Relaxed structures from a DFT study of Al at the (10-11)[1-210] symmetric tilt grain boundary in hcp Ru

They can include metastable forms and reference structures, such as a clean host or a free molecule. Learned potentials proposed many of the starting structures, and made any amorphous part.

A bicrystal and its third vector (AlRu139), relaxed in r2SCAN:
140
Lattice="6.7603 -4.8633 0 6.7603 4.8633 0 0 0 28.8533" pbc="T T T"
Ru 6.081 -2.669 0
Ru 8.787 -2.669 0
Ru 2.026 -0.425 0
Ru 4.73 -0.428 0
Ru 7.434 -0.429 0
Ru 10.138 -0.428 0
Ru 12.843 -0.425 0
Ru 4.732 2.196 0
Ru 7.434 2.196 0
Ru 10.136 2.196 0
Ru 7.434 -4.098 1.888
Ru 3.378 0.765 1.887
Ru 6.082 0.765 1.886
Ru 8.787 0.765 1.886
Ru 11.491 0.765 1.887
Ru 4.73 -1.521 2.277
Ru 7.434 -1.518 2.279
Ru 10.138 -1.521 2.277
Ru 6.081 3.341 2.274
Ru 8.787 3.341 2.274
Ru 6.081 -3.01 3.975
Ru 8.787 -3.01 3.975
Ru 4.73 1.853 3.977
Ru 7.434 1.855 3.977
Ru 10.138 1.853 3.977
Ru 0.674 -0.39 4.298
Ru 3.377 -0.393 4.296
Ru 6.082 -0.394 4.295
Ru 8.786 -0.394 4.295
Ru 11.491 -0.393 4.295
Ru 4.73 -1.877 6.02
Ru 7.434 -1.879 6.018
Ru 10.138 -1.877 6.02
Ru 6.082 2.984 6.016
Ru 8.786 2.984 6.016
Ru 6.081 -4.123 6.36
Ru 2.027 0.74 6.36
Ru 4.731 0.742 6.365
Ru 7.434 0.741 6.364
Ru 10.137 0.742 6.364
Ru 3.378 -0.751 8.071
Ru 6.082 -0.753 8.066
Ru 8.787 -0.753 8.066
Ru 11.491 -0.751 8.071
Ru 7.434 4.115 8.066
Ru 4.73 -2.995 8.411
Ru 7.434 -2.998 8.419
Ru 3.378 1.868 8.411
Ru 6.083 1.867 8.409
Ru 8.786 1.866 8.409
Ru 2.025 0.386 10.137
Ru 4.73 0.378 10.13
Ru 7.434 0.383 10.133
Ru 10.138 0.378 10.13
Ru 12.844 0.386 10.137
Ru 3.367 -1.861 10.463
Ru 6.078 -1.861 10.45
Ru 8.79 -1.861 10.45
Ru 4.741 3.002 10.464
Ru 7.434 2.991 10.467
Ru 4.733 -3.36 12.147
Ru 3.375 1.503 12.147
Ru 7.434 -3.335 12.164
Ru 6.081 1.505 12.161
Ru 8.787 1.505 12.161
Ru 2.055 -0.786 12.516
Ru 4.727 -0.771 12.53
Ru 10.142 -0.771 12.53
Ru 6.053 4.077 12.515
Ru 7.434 -0.792 12.562
Ru 3.366 -2.195 14.427
Ru 6.117 -2.198 14.426
Ru 8.751 -2.198 14.426
Al 0.674 0.357 14.427
Ru 3.383 0.418 14.427
Ru 6.06 0.403 14.427
Ru 8.808 0.403 14.427
Ru 11.485 0.418 14.427
Ru 7.434 2.596 14.426
Ru 4.742 2.669 14.427
Ru 2.055 -0.786 16.338
Ru 4.727 -0.771 16.323
Ru 7.434 -0.792 16.29
Ru 10.141 -0.771 16.323
Ru 6.052 4.077 16.337
Ru 4.733 -3.359 16.706
Ru 7.434 -3.334 16.689
Ru 3.375 1.504 16.706
Ru 6.081 1.506 16.692
Ru 8.787 1.506 16.692
Ru 3.367 -1.861 18.39
Ru 6.078 -1.861 18.403
Ru 8.79 -1.861 18.403
Ru 4.741 3.003 18.39
Ru 7.434 2.991 18.387
Ru 2.024 0.386 18.717
Ru 4.73 0.378 18.722
Ru 7.434 0.382 18.72
Ru 10.138 0.378 18.722
Ru 12.844 0.386 18.717
Ru 4.73 -2.996 20.442
Ru 7.434 -2.999 20.435
Ru 3.378 1.868 20.442
Ru 6.082 1.865 20.444
Ru 8.786 1.865 20.444
Ru 3.378 -0.752 20.782
Ru 6.081 -0.753 20.788
Ru 8.786 -0.753 20.788
Ru 11.49 -0.752 20.782
Ru 7.434 4.114 20.788
Ru 6.082 -4.123 22.493
Ru 2.027 0.74 22.493
Ru 4.731 0.742 22.489
Ru 7.434 0.741 22.489
Ru 10.138 0.742 22.489
Ru 4.73 -1.877 22.834
Ru 7.434 -1.878 22.836
Ru 10.138 -1.877 22.834
Ru 6.083 2.985 22.838
Ru 8.786 2.985 22.838
Ru 0.674 -0.39 24.556
Ru 3.378 -0.393 24.559
Ru 6.082 -0.394 24.559
Ru 8.787 -0.394 24.559
Ru 11.491 -0.393 24.559
Ru 6.081 -3.01 24.879
Ru 8.787 -3.01 24.879
Ru 4.731 1.853 24.877
Ru 7.434 1.855 24.876
Ru 10.138 1.852 24.877
Ru 4.73 -1.522 26.577
Ru 7.434 -1.519 26.575
Ru 10.138 -1.522 26.577
Ru 6.082 3.34 26.58
Ru 8.787 3.34 26.58
Ru 7.434 -4.098 26.966
Ru 3.378 0.765 26.967
Ru 6.082 0.765 26.968
Ru 8.787 0.765 26.968
Ru 11.491 0.765 26.967

A bicrystal and its third vector (AlRu83), relaxed in r2SCAN:
84
Lattice="4.0562 -4.8633 0 4.0562 4.8633 0 -0.0001 0.0001 28.8473" pbc="T T T"
Ru 3.381 -2.663 0.001
Ru 2.029 -0.422 0.001
Ru 4.732 -0.42 0.001
Ru 7.436 -0.422 0.001
Ru 2.027 2.2 0.001
Ru 4.732 2.201 0.001
Ru 0.676 0.769 1.889
Ru 3.381 0.771 1.889
Ru 6.084 0.772 1.889
Ru 2.028 -1.515 2.278
Ru 4.732 -1.517 2.275
Ru 3.38 3.348 2.278
Ru 3.38 -3.004 3.976
Ru 2.028 1.859 3.976
Ru 4.732 1.858 3.979
Ru 0.676 -0.389 4.294
Ru 3.38 -0.389 4.298
Ru 6.085 -0.389 4.298
Ru 2.028 -1.874 6.018
Ru 4.732 -1.872 6.024
Ru 3.381 2.989 6.018
Ru 2.031 0.747 6.364
Ru 4.732 0.745 6.363
Ru 7.434 0.747 6.364
Ru 0.676 -0.742 8.07
Ru 3.382 -0.748 8.069
Ru 6.082 -0.748 8.069
Ru 4.732 -2.997 8.418
Ru 3.38 1.873 8.411
Ru 6.085 1.873 8.411
Ru 2.026 0.384 10.135
Ru 4.732 0.389 10.134
Ru 7.438 0.384 10.135
Ru 3.367 -1.853 10.46
Ru 6.098 -1.853 10.46
Ru 4.732 2.99 10.464
Ru 4.732 -3.334 12.163
Ru 3.38 1.504 12.16
Ru 6.084 1.504 12.16
Ru 2.051 -0.775 12.508
Ru 7.413 -0.775 12.508
Ru 4.732 -0.794 12.56
Ru 3.399 -2.194 14.425
Ru 6.065 -2.194 14.425
Al 0.676 0.371 14.425
Ru 3.381 0.41 14.425
Ru 6.083 0.41 14.425
Ru 4.732 2.621 14.425
Ru 2.051 -0.774 16.343
Ru 4.732 -0.794 16.29
Ru 7.413 -0.775 16.342
Ru 4.732 -3.333 16.686
Ru 3.38 1.504 16.691
Ru 6.084 1.504 16.69
Ru 3.367 -1.853 18.39
Ru 6.098 -1.853 18.39
Ru 4.732 2.99 18.386
Ru 2.026 0.385 18.715
Ru 4.732 0.389 18.716
Ru 7.438 0.384 18.715
Ru 4.732 -2.996 20.432
Ru 3.38 1.873 20.439
Ru 6.085 1.874 20.439
Ru 0.676 -0.741 20.78
Ru 3.382 -0.748 20.781
Ru 6.082 -0.748 20.781
Ru 2.031 0.747 22.487
Ru 4.732 0.746 22.487
Ru 7.433 0.747 22.487
Ru 2.027 -1.874 22.832
Ru 4.732 -1.872 22.826
Ru 3.381 2.989 22.832
Ru 0.676 -0.389 24.556
Ru 3.379 -0.389 24.552
Ru 6.085 -0.389 24.552
Ru 3.38 -3.004 24.874
Ru 2.028 1.859 24.874
Ru 4.732 1.859 24.871
Ru 2.028 -1.515 26.572
Ru 4.732 -1.517 26.576
Ru 3.38 3.348 26.572
Ru 0.676 0.769 26.962
Ru 3.381 0.772 26.961
Ru 6.084 0.772 26.961

A bicrystal and its third vector (AlRu27), relaxed in r2SCAN:
28
Lattice="2.7041 0 0 -1.352 4.8633 0 0.0002 0.0003 28.7958" pbc="T T T"
Ru 2.027 2.194 0
Ru 0.675 4.436 0.001
Ru 0.674 0.767 1.889
Ru 0.674 3.343 2.277
Ru 2.026 1.856 3.977
Ru -0.679 4.473 4.294
Ru 0.673 2.989 6.018
Ru 2.025 0.746 6.363
Ru -0.679 4.117 8.071
Ru 0.673 1.87 8.41
Ru 2.025 0.39 10.137
Ru -0.68 3.011 10.468
Ru 0.672 1.524 12.159
Ru 0.673 4.071 12.499
Al 0.673 0.359 14.399
Ru -0.679 2.628 14.398
Ru 0.673 4.071 16.298
Ru 0.673 1.524 16.64
Ru -0.678 3.011 18.329
Ru 2.026 0.39 18.662
Ru 0.674 1.87 20.388
Ru -0.678 4.117 20.727
Ru 2.026 0.746 22.435
Ru 0.673 2.989 22.78
Ru -0.679 4.474 24.504
Ru 2.026 1.856 24.82
Ru 0.674 3.343 26.521
Ru 0.675 0.768 26.91
